Relaxed structures: P-6c2 BaTiSi3O9(0001) on P63/mmc MoS2(0001)

2 cells of BaTiSi3O9(0001) on 8 of MoS2(0001), with [1-210] along [11-20]; the film is strained by −4.2% and −4.2% in the plane and +3.6% along its normal. The learned potential PET-MAD placed the film on the substrate, for up to three pairs of terminations. DFT then relaxed up to 6 Å on each side of the interface, with the rest of the substrate held and the rest of the film rigid, and the same atoms of each slab alone.

The interface (8 Ba, 32 Mo, 72 O, 64 S, 24 Si and 8 Ti atoms), relaxed in r2SCAN+rVV10:
208
Lattice="6.3495 0 0 0 10.9977 0 0 0 57.6" pbc="T T F"
S 1.586 0.918 6.922
S 4.761 0.918 6.922
S 3.174 3.667 6.922
S 6.348 3.667 6.922
S 1.586 6.417 6.922
S 4.761 6.417 6.922
S 3.174 9.166 6.922
S 6.348 9.166 6.922
Mo 3.173 1.833 8.477
Mo 6.347 1.833 8.477
Mo 1.585 4.583 8.477
Mo 4.76 4.583 8.477
Mo 3.173 7.332 8.477
Mo 6.347 7.332 8.477
Mo 1.585 10.082 8.477
Mo 4.76 10.082 8.477
S 1.585 0.918 10.033
S 4.76 0.918 10.033
S 3.173 3.668 10.033
S 6.347 3.668 10.033
S 1.585 6.417 10.033
S 4.76 6.417 10.033
S 3.173 9.167 10.033
S 6.347 9.167 10.033
S 0 1.833 13.083
S 3.175 1.833 13.083
S 1.587 4.582 13.083
S 4.762 4.582 13.083
S 0 7.332 13.083
S 3.175 7.332 13.083
S 1.587 10.081 13.083
S 4.762 10.081 13.083
Mo 1.587 0.916 14.638
Mo 4.762 0.916 14.638
Mo 0 3.666 14.638
Mo 3.175 3.666 14.638
Mo 1.587 6.415 14.638
Mo 4.762 6.415 14.638
Mo 0 9.165 14.638
Mo 3.175 9.165 14.638
S 0 1.833 16.194
S 3.175 1.833 16.194
S 1.587 4.582 16.194
S 4.762 4.582 16.194
S 0 7.332 16.194
S 3.175 7.332 16.194
S 1.587 10.081 16.194
S 4.762 10.081 16.194
S 1.587 0.916 19.284
S 4.762 0.916 19.284
S 0 3.666 19.284
S 3.175 3.666 19.284
S 1.587 6.415 19.284
S 4.762 6.415 19.284
S 0 9.165 19.284
S 3.175 9.165 19.284
Mo 0 1.833 20.839
Mo 3.175 1.833 20.839
Mo 1.587 4.582 20.839
Mo 4.762 4.582 20.839
Mo 0 7.332 20.839
Mo 3.175 7.332 20.839
Mo 1.587 10.081 20.839
Mo 4.762 10.081 20.839
S 1.587 0.916 22.395
S 4.762 0.916 22.395
S 0 3.666 22.395
S 3.175 3.666 22.395
S 1.587 6.415 22.395
S 4.762 6.415 22.395
S 0 9.165 22.395
S 3.175 9.165 22.395
S 0.018 1.837 25.435
S 3.169 1.832 25.429
S 1.589 4.581 25.428
S 4.772 4.584 25.448
S 6.344 7.336 25.444
S 4.764 10.071 25.437
S 3.18 7.336 25.45
S 1.595 10.076 25.457
Mo 1.594 0.917 27.001
Mo 4.768 0.92 26.968
Mo 0.02 3.663 27
Mo 3.168 3.662 26.986
Mo 1.583 6.406 26.987
Mo 4.765 6.419 27.003
Mo 3.184 9.167 27.014
Mo 6.348 9.167 27.004
S 3.191 1.829 28.544
S 1.599 4.583 28.548
S 4.764 4.563 28.536
S 4.771 10.116 28.537
S 6.347 1.825 28.55
S 0.008 7.332 28.556
S 3.159 7.318 28.551
S 1.591 10.085 28.569
O 4.418 8.68 30.931
O 1.687 2.996 31.015
O 0.575 5.559 31.15
Ba 4.542 5.91 31.55
Ba 1.462 0.829 32.136
Ti 1.199 4.259 32.148
Ti 4.494 9.242 32.504
O 5.872 3.997 33.092
O 5.397 10.787 33.104
O 2.455 5.345 33.217
O 2.823 9.499 33.274
O 5.168 7.814 33.415
O 1.817 2.822 33.64
O 3.465 1.008 34.436
Si 5.01 0.484 34.556
O 6.016 1.746 34.581
Si 5.685 3.354 34.56
Si 2.015 5.926 34.643
O 0.435 6.355 34.686
Si 2.413 8.847 34.711
O 0.801 8.988 34.703
Si 2.844 2.515 34.797
O 2.861 7.306 34.813
Si 6.064 7.788 34.763
O 4.099 3.521 34.861
O 6.295 3.99 35.909
O 5.302 10.661 35.906
O 2.288 5.115 36.002
O 2.953 9.559 36.031
O 5.237 7.948 36.116
O 2.174 2.408 36.25
Ba 1.331 0.221 37.194
Ti 1.332 3.89 37.189
Ba 4.506 5.72 37.194
Ti 4.507 9.389 37.189
O 0.634 2.512 38.343
O 2.876 3.971 38.343
O 0.486 5.182 38.345
O 3.809 8.011 38.343
O 6.051 9.469 38.343
O 3.661 10.681 38.345
Si 3.994 0.429 39.725
O 5.539 0.929 39.723
O 3.002 1.721 39.724
Si 6.173 2.43 39.724
Si 3.351 3.309 39.725
O 4.967 3.518 39.726
Si 0.82 5.928 39.725
O 2.365 6.428 39.723
O 6.177 7.22 39.724
Si 2.998 7.929 39.724
Si 0.176 8.808 39.725
O 1.793 9.017 39.726
O 0.635 2.512 41.103
O 2.876 3.974 41.104
O 0.484 5.183 41.106
O 3.81 8.011 41.103
O 6.05 9.473 41.104
O 3.659 10.682 41.106
Ba 1.331 0.22 42.263
Ti 1.331 3.889 42.26
Ba 4.506 5.719 42.263
Ti 4.506 9.388 42.26
O 2.028 2.511 43.413
O 6.136 3.97 43.413
O 2.18 5.176 43.417
O 5.202 8.01 43.413
O 2.962 9.469 43.413
O 5.354 10.675 43.417
Si 5.017 0.427 44.794
O 3.473 0.929 44.792
O 6.009 1.72 44.791
Si 2.84 2.43 44.794
Si 5.66 3.307 44.794
O 4.045 3.519 44.794
Si 1.842 5.926 44.794
O 0.299 6.428 44.792
O 2.834 7.219 44.791
Si 6.014 7.929 44.794
Si 2.486 8.805 44.794
O 0.87 9.018 44.794
O 1.953 2.428 46.143
O 2.302 5.12 46.099
O 5.129 7.996 46.149
O 2.992 9.568 46.101
O 6.128 4.012 46.188
O 5.433 10.655 46.155
Ti 1.404 3.924 47.164
Ti 4.481 9.435 47.33
Ba 1.315 10.966 47.53
Ba 4.619 5.919 47.717
O 3.043 3.685 48.247
O 3.992 0.223 48.287
O 0.964 5.344 48.338
O 3.197 8.687 48.465
O 5.897 8.82 48.539
O 0.429 2.582 48.623
Si 5.684 2.46 49.7
Si 3.024 3.37 49.81
Si 1.452 5.814 49.82
Si 3.789 0.466 49.865
O 2.731 6.786 49.981
Si 6.132 8.193 50.068
Si 2.995 8.55 50.111
O 2.811 1.792 50.16
O 4.684 3.628 50.16
O 0.059 6.546 50.268
O 5.315 1.056 50.357
O 1.969 4.373 50.55
O 1.262 8.782 50.479
O 3.162 10.222 50.603
O 4.628 8.296 50.706

The strained slab of P-6c2 BaTiSi3O9(0001) alone (8 Ba, 72 O, 24 Si and 8 Ti atoms), relaxed in r2SCAN+rVV10:
112
Lattice="6.3495 0 0 0 10.9977 0 0 0 33.6" pbc="T T F"
O 4.387 8.713 6.884
O 1.795 2.921 7.126
O 0.573 5.468 7.071
Ba 4.584 5.851 7.487
Ti 1.234 4.244 8.136
Ba 1.45 0.839 8.352
Ti 4.473 9.204 8.477
O 5.881 3.984 9.063
O 5.343 10.756 9.117
O 2.463 5.387 9.188
O 2.819 9.475 9.291
O 5.179 7.77 9.377
O 1.759 2.915 9.787
O 3.436 1.04 10.438
Si 5.735 3.337 10.537
Si 4.97 0.472 10.557
O 6.01 1.712 10.55
Si 2.019 5.915 10.637
O 0.435 6.339 10.706
Si 6.051 7.77 10.747
Si 2.403 8.832 10.729
O 0.79 8.974 10.7
O 2.856 7.295 10.849
Si 2.862 2.562 10.861
O 4.145 3.526 10.853
O 6.318 3.951 11.913
O 5.274 10.674 11.921
O 2.3 5.084 11.985
O 2.936 9.558 12.046
O 5.219 7.954 12.099
O 2.241 2.401 12.327
Ba 1.329 0.222 13.204
Ti 1.33 3.891 13.2
Ba 4.504 5.72 13.204
Ti 4.504 9.389 13.2
O 0.632 2.513 14.353
O 2.874 3.971 14.354
O 0.484 5.183 14.356
O 3.806 8.012 14.353
O 6.048 9.47 14.354
O 3.658 10.681 14.356
Si 3.992 0.43 15.736
O 5.537 0.93 15.734
O 3 1.722 15.734
Si 6.17 2.431 15.734
Si 3.349 3.31 15.735
O 4.965 3.519 15.737
Si 0.817 5.929 15.736
O 2.362 6.429 15.734
O 6.175 7.221 15.734
Si 2.996 7.929 15.734
Si 0.174 8.808 15.735
O 1.79 9.018 15.737
O 0.633 2.513 17.114
O 2.873 3.975 17.115
O 0.482 5.184 17.116
O 3.808 8.012 17.114
O 6.048 9.474 17.115
O 3.657 10.683 17.116
Ba 1.329 0.22 18.273
Ti 1.329 3.89 18.27
Ba 4.504 5.719 18.273
Ti 4.504 9.389 18.27
O 2.025 2.512 19.424
O 6.134 3.971 19.424
O 2.177 5.177 19.427
O 5.2 8.011 19.424
O 2.959 9.47 19.424
O 5.352 10.675 19.427
Si 5.015 0.428 20.804
O 3.471 0.93 20.802
O 6.006 1.721 20.802
Si 2.837 2.431 20.804
Si 5.658 3.307 20.805
O 4.042 3.52 20.804
Si 1.84 5.927 20.804
O 0.296 6.429 20.802
O 2.832 7.22 20.802
Si 6.012 7.93 20.804
Si 2.483 8.806 20.805
O 0.868 9.019 20.804
O 2.299 5.12 22.109
O 2.989 9.569 22.111
O 1.95 2.429 22.154
O 6.126 4.013 22.198
O 5.127 7.997 22.16
O 5.431 10.656 22.165
Ti 1.401 3.924 23.174
Ti 4.479 9.436 23.341
Ba 1.313 10.967 23.541
Ba 4.617 5.92 23.728
O 3.99 0.224 24.297
O 3.041 3.686 24.257
O 0.962 5.344 24.348
O 3.195 8.688 24.476
O 5.895 8.821 24.55
O 0.427 2.582 24.633
Si 5.682 2.461 25.711
Si 3.021 3.371 25.82
Si 1.45 5.815 25.83
Si 3.786 0.467 25.876
O 2.729 6.787 25.992
Si 6.129 8.194 26.079
Si 2.993 8.551 26.122
O 2.808 1.793 26.17
O 4.682 3.629 26.171
O 0.057 6.547 26.278
O 5.313 1.057 26.367
O 1.259 8.783 26.49
O 1.966 4.374 26.56
O 3.16 10.223 26.614
O 4.625 8.296 26.717

The interface (8 Ba, 32 Mo, 72 O, 64 S, 24 Si and 8 Ti atoms), relaxed in r2SCAN+rVV10:
208
Lattice="6.3495 0 0 0 10.9977 0 0 0 57.6" pbc="T T F"
S 1.586 0.918 6.802
S 4.761 0.918 6.802
S 3.174 3.667 6.802
S 6.348 3.667 6.802
S 1.586 6.417 6.802
S 4.761 6.417 6.802
S 3.174 9.166 6.802
S 6.348 9.166 6.802
Mo 3.173 1.833 8.358
Mo 6.347 1.833 8.358
Mo 1.585 4.583 8.358
Mo 4.76 4.583 8.358
Mo 3.173 7.332 8.358
Mo 6.347 7.332 8.358
Mo 1.585 10.082 8.358
Mo 4.76 10.082 8.358
S 1.585 0.918 9.913
S 4.76 0.918 9.913
S 3.173 3.668 9.913
S 6.347 3.668 9.913
S 1.585 6.417 9.913
S 4.76 6.417 9.913
S 3.173 9.167 9.913
S 6.347 9.167 9.913
S 0 1.833 12.963
S 3.175 1.833 12.963
S 1.587 4.582 12.963
S 4.762 4.582 12.963
S 0 7.332 12.963
S 3.175 7.332 12.963
S 1.587 10.081 12.963
S 4.762 10.081 12.963
Mo 1.587 0.916 14.519
Mo 4.762 0.916 14.519
Mo 0 3.666 14.519
Mo 3.175 3.666 14.519
Mo 1.587 6.415 14.519
Mo 4.762 6.415 14.519
Mo 0 9.165 14.519
Mo 3.175 9.165 14.519
S 0 1.833 16.074
S 3.175 1.833 16.074
S 1.587 4.582 16.074
S 4.762 4.582 16.074
S 0 7.332 16.074
S 3.175 7.332 16.074
S 1.587 10.081 16.074
S 4.762 10.081 16.074
S 1.587 0.916 19.164
S 4.762 0.916 19.164
S 0 3.666 19.164
S 3.175 3.666 19.164
S 1.587 6.415 19.164
S 4.762 6.415 19.164
S 0 9.165 19.164
S 3.175 9.165 19.164
Mo 0 1.833 20.72
Mo 3.175 1.833 20.72
Mo 1.587 4.582 20.72
Mo 4.762 4.582 20.72
Mo 0 7.332 20.72
Mo 3.175 7.332 20.72
Mo 1.587 10.081 20.72
Mo 4.762 10.081 20.72
S 1.587 0.916 22.276
S 4.762 0.916 22.276
S 0 3.666 22.276
S 3.175 3.666 22.276
S 1.587 6.415 22.276
S 4.762 6.415 22.276
S 0 9.165 22.276
S 3.175 9.165 22.276
S 1.592 2.745 25.333
S 4.768 2.748 25.335
S 0.002 5.509 25.32
S 3.178 5.511 25.323
S 1.592 8.266 25.339
S 4.766 8.269 25.34
S 0.009 0.001 25.362
S 3.185 0 25.357
Mo 0.009 1.843 26.897
Mo 3.179 1.843 26.894
Mo 1.59 4.587 26.871
Mo 4.765 4.592 26.876
Mo 0 7.339 26.881
Mo 3.181 7.341 26.884
Mo 1.597 10.085 26.912
Mo 4.772 10.084 26.914
S 4.768 2.771 28.433
S 0.009 5.501 28.414
S 3.17 5.506 28.421
S 1.588 8.234 28.438
S 0.015 0.016 28.476
S 3.186 0.014 28.454
S 1.59 2.768 28.451
S 4.766 8.24 28.458
O 4.814 5.673 31.024
O 3.354 3.748 31.114
O 2.147 9.599 31.161
O 1.442 5.165 31.261
O 5.506 1.927 31.393
O 0.245 7.414 31.426
O 4.856 10.335 31.51
O 3.002 1.192 31.591
Si 3.168 5.425 31.602
Si 6.316 5.775 31.661
O 2.914 7.178 31.675
Si 5.902 0.477 31.921
Si 3.983 2.509 31.865
Si 1.637 8.151 31.87
Si 3.214 10.6 31.888
O 0.622 0.341 33.032
O 6.083 5.162 33.186
O 3.366 5.306 33.245
O 4.165 2.785 33.437
O 1.16 8.59 33.363
O 3.237 10.268 33.45
Ba 4.812 8.069 34.009
Ba 1.483 2.996 34.137
Ti 4.649 4.539 34.378
Ti 1.588 10.05 34.518
O 2.141 0.541 35.541
O 5.613 3.322 35.545
O 6.317 9.958 35.507
O 3.16 4.398 35.59
O 5.306 5.973 35.552
O 2.479 8.848 35.591
Si 3.02 0.542 36.9
O 6.189 1.252 36.897
O 3.654 2.043 36.898
Si 5.197 2.545 36.9
O 1.05 4.952 36.9
Si 2.666 5.165 36.901
Si 6.195 6.041 36.9
O 3.014 6.751 36.897
O 0.479 7.542 36.898
Si 2.023 8.044 36.9
O 4.225 10.451 36.9
Si 5.841 10.664 36.901
O 2.208 0.463 38.28
O 5.535 3.289 38.281
O 3.142 4.501 38.281
O 5.383 5.962 38.28
O 2.36 8.788 38.281
O 6.317 10 38.281
Ba 1.512 2.752 39.439
Ti 4.687 4.581 39.435
Ba 4.687 8.251 39.439
Ti 1.512 10.08 39.435
O 0.814 0.46 40.589
O 3.841 3.29 40.591
O 6.231 4.501 40.589
O 3.989 5.959 40.589
O 0.666 8.789 40.591
O 3.056 10 40.589
Si 0.004 0.543 41.969
O 3.183 1.251 41.97
O 5.72 2.043 41.969
Si 4.175 2.543 41.971
O 1.973 4.953 41.972
Si 0.357 5.163 41.971
Si 3.178 6.042 41.969
O 0.008 6.75 41.97
O 2.545 7.542 41.969
Si 1 8.042 41.971
O 5.148 10.452 41.972
Si 3.532 10.661 41.971
O 0.816 0.461 43.349
O 3.991 5.959 43.349
O 3.84 3.288 43.351
O 6.231 4.497 43.35
O 0.665 8.787 43.351
O 3.056 9.996 43.35
Ba 1.512 2.753 44.509
Ti 4.686 4.582 44.505
Ba 4.686 8.252 44.509
Ti 1.512 10.081 44.505
O 2.422 0.579 45.382
O 5.401 6.012 45.608
O 3.126 4.415 45.667
O 2.482 8.896 45.729
O 5.456 3.301 45.784
O 0.151 10.025 45.787
Si 3.048 0.413 46.844
O 3.038 6.685 46.855
O 4.332 10.447 46.853
O 0.977 4.994 46.994
Si 2.59 5.146 46.98
Si 6.236 6.196 46.955
O 0.611 7.631 46.99
O 6.197 1.266 47.142
Si 5.154 2.503 47.146
Si 2.192 8.062 47.072
Si 5.921 10.64 47.164
O 3.62 1.937 47.263
O 1.956 0.064 47.928
O 5.38 6.195 48.331
O 2.995 4.514 48.424
O 2.626 8.58 48.529
O 5.519 3.212 48.593
O 6.073 10 48.639
Ti 4.657 4.765 49.223
Ba 1.654 2.129 49.353
Ti 1.417 9.74 49.575
Ba 4.772 8.144 50.198
O 1.995 0.062 50.588
O 0.73 8.541 50.66
O 4.578 5.236 50.819

The strained slab of P-6c2 BaTiSi3O9(0001) alone (8 Ba, 72 O, 24 Si and 8 Ti atoms), relaxed in r2SCAN+rVV10:
112
Lattice="6.3495 0 0 0 10.9977 0 0 0 33.6" pbc="T T F"
O 4.799 5.689 6.887
O 3.344 3.755 6.982
O 2.157 9.597 7.034
O 1.439 5.194 7.112
O 5.493 1.931 7.25
O 0.243 7.429 7.31
O 4.868 10.353 7.442
O 2.998 1.185 7.45
Si 3.164 5.427 7.484
Si 6.306 5.787 7.519
O 2.909 7.185 7.619
Si 3.969 2.516 7.726
Si 1.63 8.162 7.764
Si 3.209 10.601 7.777
Si 5.864 0.523 7.894
O 0.609 0.401 8.976
O 6.073 5.167 9.05
O 3.359 5.277 9.129
O 1.131 8.632 9.242
O 4.17 2.768 9.305
O 3.219 10.282 9.341
Ba 4.805 8.065 9.891
Ba 1.499 3.011 10.046
Ti 4.658 4.537 10.255
Ti 1.581 10.059 10.419
O 2.137 0.548 11.44
O 5.61 3.319 11.432
O 5.317 5.972 11.437
O 6.312 9.957 11.403
O 3.171 4.407 11.485
O 2.475 8.85 11.48
Si 3.021 0.546 12.793
O 6.19 1.256 12.791
O 3.654 2.047 12.792
Si 5.198 2.549 12.794
O 1.051 4.956 12.794
Si 2.667 5.169 12.794
Si 6.195 6.045 12.793
O 3.015 6.755 12.791
O 0.48 7.546 12.792
Si 2.023 8.048 12.794
O 4.226 10.455 12.794
Si 5.841 10.668 12.794
O 2.209 0.467 14.174
O 5.535 3.293 14.175
O 3.143 4.505 14.174
O 5.383 5.966 14.174
O 2.361 8.792 14.175
O 6.317 10.004 14.174
Ba 1.512 2.756 15.333
Ti 4.688 4.585 15.328
Ba 4.687 8.254 15.333
Ti 1.513 10.084 15.328
O 0.815 0.464 16.482
O 3.842 3.294 16.485
O 6.232 4.505 16.482
O 3.99 5.963 16.482
O 0.667 8.792 16.485
O 3.057 10.004 16.482
Si 0.004 0.547 17.863
O 3.183 1.255 17.863
O 5.72 2.047 17.862
Si 4.175 2.547 17.864
O 1.974 4.957 17.866
Si 0.357 5.167 17.864
Si 3.179 6.045 17.863
O 0.009 6.754 17.863
O 2.546 7.546 17.862
Si 1 8.046 17.864
O 5.148 10.456 17.866
Si 3.532 10.665 17.864
O 0.816 0.464 19.243
O 3.84 3.292 19.245
O 6.231 4.501 19.243
O 3.991 5.963 19.243
O 0.665 8.791 19.245
O 3.056 10 19.243
Ba 1.512 2.757 20.402
Ti 4.687 4.586 20.399
Ba 4.687 8.255 20.402
Ti 1.512 10.085 20.399
O 2.423 0.583 21.275
O 5.401 6.016 21.501
O 3.127 4.419 21.56
O 2.482 8.9 21.623
O 5.456 3.305 21.677
O 0.151 10.029 21.68
Si 3.048 0.417 22.737
O 3.038 6.689 22.748
O 4.332 10.451 22.747
Si 6.237 6.2 22.848
O 0.978 4.998 22.888
Si 2.591 5.15 22.873
O 0.611 7.635 22.883
O 6.198 1.27 23.036
Si 5.154 2.507 23.039
Si 2.193 8.066 22.966
Si 5.921 10.644 23.058
O 3.621 1.941 23.157
O 1.956 0.068 23.822
O 5.38 6.199 24.224
O 2.996 4.518 24.317
O 2.626 8.584 24.423
O 5.52 3.216 24.486
O 6.073 10.004 24.532
Ti 4.658 4.769 25.117
Ba 1.654 2.133 25.247
Ti 1.417 9.744 25.469
Ba 4.772 8.148 26.091
O 1.996 0.066 26.482
O 0.73 8.545 26.553
O 4.578 5.24 26.713
